Relaxed structures: NiIn with Zn on 6 of 12 Ni sites and Sb on 1 of 12 In sites

The cell and atoms relaxed within their starting symmetry. The learned potential PET-MAD chose the sites of any additives.

The crystal (In11Ni6SbZn6), relaxed in r2SCAN:
24
Lattice="7.0397 0.0385 -0.1913 -1.2581 6.9202 0.2062 -3.143 -3.2494 9.2811" pbc="T T T"
In 0.104 -0.014 0.039
Ni 0.774 5.178 0.119
In 3.253 0.075 1.416
Sb -0.678 3.693 1.674
Ni 3.995 2.589 2.062
Zn 5.888 0.886 2.184
Zn 1.882 4.386 2.379
Ni 0.848 -0.696 2.458
In 1.601 1.772 3.151
In 4.331 5.106 3.175
In 4.752 1.948 4.513
Zn -0.12 0.137 4.652
Ni 2.769 3.599 4.654
In 0.797 5.259 4.79
In -1.813 -1.566 6.197
In 1.206 2.11 6.185
Ni -1.117 0.928 6.823
Zn 0.844 -0.684 6.907
Zn 3.719 2.797 6.927
Ni 2.8 -2.293 7.01
In 3.483 0.206 7.61
In -0.797 3.434 7.846
Zn 1.789 -1.521 9.165
In -0.348 0.3 9.219
